Relaxed crystal structures

Sc2OSe2 (C2/m), relaxed in r2SCAN:
{"group": "C2/m", "cell": {"a": 11.836, "b": 5.411, "c": 7.351, "beta": 120.56}, "sites": [["Sc", "4i", 0.0243, 0, 0.3158], ["Sc", "4i", 0.3077, 0, 0.8794], ["O", "4i", 0.1269, 0, 0.6314], ["Se", "4i", 0.1806, 0, 0.1098], ["Se", "4i", 0.4606, 0, 0.7169]]}

Sc2OSe2 (Pnma), relaxed in r2SCAN:
{"group": "Pnma", "cell": {"a": 15.417, "b": 3.675, "c": 6.602}, "sites": [["Sc", "4c", 0.0365, 0.25, 0.1924], ["Sc", "4c", 0.1543, 0.25, 0.7644], ["O", "4c", 0.0285, 0.25, 0.8747], ["Se", "4c", 0.1866, 0.75, 0.0517], ["Se", "4c", 0.0964, 0.75, 0.5135]]}

Sc3AgO (I4/mcm), relaxed in r2SCAN:
{"group": "I4/mcm", "cell": {"a": 6.149, "c": 8.927}, "sites": [["Sc", "4a", 0, 0, 0.25], ["Sc", "8h", 0.1996, 0.6996, 0], ["Ag", "4b", 0, 0.5, 0.25], ["O", "4c", 0, 0, 0]]}

Sc3AgO (Imma), relaxed in r2SCAN:
{"group": "Imma", "cell": {"a": 6.236, "b": 8.724, "c": 6.213}, "sites": [["Sc", "4e", 0, 0.25, 0.0728], ["Sc", "8g", 0.25, 0.5375, 0.25], ["Ag", "4e", 0, 0.25, 0.5047], ["O", "4a", 0, 0, 0]]}

Sc3AgO (P4/mbm), no spin, relaxed in r2SCAN:
{"group": "P4/mbm", "cell": {"a": 6.182, "c": 4.418}, "sites": [["O", "2a", 0, 0, 0], ["Sc", "2b", 0, 0, 0.5], ["Sc", "4g", 0.2263, 0.7263, 0], ["Ag", "2c", 0, 0.5, 0.5]]}
